Relaxed crystal structures

Fe(OH)F (Pnma), relaxed in r2SCAN+U:
{"group": "Pnma", "cell": {"a": 10.563, "b": 3.238, "c": 4.634}, "sites": [["Fe", "4c", 0.1284, 0.25, 0.9801], ["O", "4c", 0.9434, 0.25, 0.791], ["F", "4c", 0.8033, 0.25, 0.2787], ["H", "4c", 0.9186, 0.25, 0.59]]}

Fe5(OH)2F8 (Cm), relaxed in r2SCAN+U:
{"group": "Cm", "cell": {"a": 5.457, "b": 15.452, "c": 4.519, "beta": 90.63}, "sites": [["Fe", "2a", 0, 0, 0], ["Fe", "4b", 0.9994, 0.1951, 0.5142], ["Fe", "4b", 0.9993, 0.4026, 0.5009], ["F", "4b", 0.1633, 0.0927, 0.7343], ["F", "2a", 0.6759, 0, 0.7416], ["F", "4b", 0.8374, 0.0987, 0.248], ["F", "2a", 0.3483, 0, 0.2554], ["O", "4b", 0.1569, 0.3026, 0.7187], ["F", "4b", 0.8317, 0.2979, 0.2675], ["H", "4b", 0.1551, 0.304, 0.932]]}

Fe5(OH)4F6 (P-1), relaxed in r2SCAN+U:
{"group": "P-1", "cell": {"a": 4.536, "b": 5.493, "c": 8.186, "alpha": 108.02, "beta": 90.88, "gamma": 91.25}, "sites": [["Fe", "1a", 0, 0, 0], ["Fe", "2i", 0.4865, 0.7976, 0.6034], ["Fe", "2i", 0.4952, 0.3938, 0.8052], ["O", "2i", 0.2736, 0.1277, 0.5972], ["O", "2i", 0.2762, 0.5222, 0.3828], ["H", "2i", 0.0623, 0.1363, 0.6062], ["H", "2i", 0.0736, 0.4674, 0.3498], ["F", "2i", 0.2338, 0.7239, 0.7965], ["F", "2i", 0.2554, 0.9378, 0.1884], ["F", "2i", 0.2639, 0.3258, 0.9942]]}

Fe5O(OH)3F6 (P1), relaxed in r2SCAN+U:
{"group": "P1", "cell": {"a": 4.581, "b": 5.437, "c": 8.131, "alpha": 109.79, "beta": 85.21, "gamma": 93.01}, "sites": [["Fe", "1a", 0, 0, 0], ["Fe", "1a", 0.5151, 0.7775, 0.5984], ["Fe", "1a", 0.4918, 0.1996, 0.3986], ["Fe", "1a", 0.5442, 0.3964, 0.7897], ["Fe", "1a", 0.4687, 0.591, 0.1935], ["O", "1a", 0.2967, 0.0971, 0.6152], ["O", "1a", 0.7091, 0.8541, 0.3847], ["O", "1a", 0.2529, 0.534, 0.416], ["O", "1a", 0.7143, 0.4799, 0.586], ["H", "1a", 0.0919, 0.1044, 0.657], ["H", "1a", 0.9167, 0.8544, 0.3492], ["H", "1a", 0.0503, 0.5175, 0.4618], ["F", "1a", 0.2687, 0.7543, 0.8143], ["F", "1a", 0.7308, 0.2557, 0.1741], ["F", "1a", 0.2318, 0.9357, 0.2093], ["F", "1a", 0.7717, 0.048, 0.7799], ["F", "1a", 0.2747, 0.3312, -0.0089], ["F", "1a", 0.7457, 0.6697, 0.9975]]}

Fe5(OH)3F7 (P1), relaxed in r2SCAN+U:
{"group": "P1", "cell": {"a": 4.587, "b": 5.43, "c": 8.307, "alpha": 110.06, "beta": 86.22, "gamma": 91.16}, "sites": [["Fe", "1a", 0, 0, 0], ["Fe", "1a", 0.5167, 0.8093, 0.6056], ["Fe", "1a", 0.4751, 0.1913, 0.3948], ["Fe", "1a", 0.5169, 0.4144, 0.8084], ["Fe", "1a", 0.4805, 0.5886, 0.1985], ["O", "1a", 0.2956, 0.1441, 0.6277], ["O", "1a", 0.7106, 0.8667, 0.3765], ["O", "1a", 0.2759, 0.5265, 0.4157], ["H", "1a", 0.0914, 0.1328, 0.6645], ["H", "1a", 0.9122, 0.8794, 0.3351], ["H", "1a", 0.0698, 0.5242, 0.4483], ["F", "1a", 0.742, 0.4805, 0.5911], ["F", "1a", 0.2744, 0.7539, 0.8208], ["F", "1a", 0.7364, 0.2501, 0.1839], ["F", "1a", 0.2159, 0.9215, 0.2054], ["F", "1a", 0.7842, 0.0766, 0.7929], ["F", "1a", 0.2659, 0.3337, 0.0097], ["F", "1a", 0.7396, 0.663, 0.9928]]}

Fe3(OH)F5 (P1), relaxed in r2SCAN+U:
{"group": "P1", "cell": {"a": 6.334, "b": 9.38, "c": 4.466, "alpha": 89.71, "beta": 92.08, "gamma": 119.86}, "sites": [["Fe", "1a", 0, 0, 0], ["Fe", "1a", 0.5021, 0.0018, 0.4997], ["Fe", "1a", 0.0101, 0.3319, 0.5156], ["Fe", "1a", 0.4915, 0.3265, 0.5322], ["Fe", "1a", -0.0033, 0.6738, 0.485], ["Fe", "1a", 0.5037, 0.6721, 0.4823], ["O", "1a", 0.3541, 0.4619, 0.7311], ["O", "1a", 0.147, 0.5563, 0.2775], ["H", "1a", 0.3962, 0.4716, 0.9429], ["H", "1a", 0.0997, 0.5381, 0.0668], ["F", "1a", 0.33, 0.1116, 0.7484], ["F", "1a", 0.8458, 0.1061, 0.7482], ["F", "1a", 0.8478, 0.4462, 0.7359], ["F", "1a", 0.3442, 0.7923, 0.7156], ["F", "1a", 0.8472, 0.7766, 0.7321], ["F", "1a", 0.1616, 0.224, 0.2653], ["F", "1a", 0.6594, 0.215, 0.2964], ["F", "1a", 0.6466, 0.537, 0.2684], ["F", "1a", 0.1597, 0.8987, 0.2499], ["F", "1a", 0.6681, 0.8856, 0.2572]]}

Fe5(OH)3F7 (Cm), relaxed in r2SCAN+U:
{"group": "Cm", "cell": {"a": 25.066, "b": 3.295, "c": 4.598, "beta": 90.9}, "sites": [["Fe", "2a", 0.0542, 0, 0.981], ["Fe", "2a", 0.4456, 0, -0.0096], ["Fe", "2a", 0.6516, 0, 0.4772], ["Fe", "2a", 0.8486, 0, 0.4969], ["Fe", "2a", 0.2475, 0, 0.003], ["O", "2a", 0.9809, 0, 0.7675], ["O", "2a", 0.5182, 0, 0.2044], ["O", "2a", 0.7199, 0, 0.2496], ["H", "2a", 0.9752, 0, 0.5597], ["H", "2a", 0.5251, 0, 0.4113], ["H", "2a", 0.7438, 0, 0.4181], ["F", "2a", 0.5869, 0, 0.7345], ["F", "2a", 0.9121, 0, 0.2359], ["F", "2a", 0.1182, 0, 0.2503], ["F", "2a", 0.3798, 0, 0.7296], ["F", "2a", 0.1849, 0, 0.7257], ["F", "2a", 0.3146, 0, 0.2661], ["F", "2a", 0.7833, 0, 0.753]]}

Fe5(OH)3F7 (P1), relaxed in r2SCAN+U:
{"group": "P1", "cell": {"a": 5.532, "b": 7.853, "c": 4.63, "alpha": 89.42, "beta": 91.23, "gamma": 71.93}, "sites": [["Fe", "1a", 0, 0, 0.5], ["Fe", "1a", 0.6018, 0.7812, 0.4982], ["Fe", "1a", 0.4022, 0.2106, 0.5118], ["Fe", "1a", 0.7969, 0.3927, -0.0058], ["Fe", "1a", 0.1863, 0.6119, -0.0054], ["O", "1a", 0.6788, -0.0132, 0.7157], ["O", "1a", 0.3247, 0.0113, 0.288], ["O", "1a", 0.8812, 0.5749, 0.7368], ["H", "1a", 0.7112, -0.0359, 0.9207], ["H", "1a", 0.2937, 1.0321, 0.0825], ["H", "1a", 0.972, 0.5102, 0.5736], ["F", "1a", 0.0771, 0.1897, 0.765], ["F", "1a", 0.2669, 0.7908, 0.7344], ["F", "1a", 0.454, 0.3969, 0.7747], ["F", "1a", 0.9213, 0.8096, 0.2372], ["F", "1a", 0.733, 0.2152, 0.2724], ["F", "1a", 0.125, 0.4163, 0.2565], ["F", "1a", 0.5284, 0.6016, 0.2255]]}
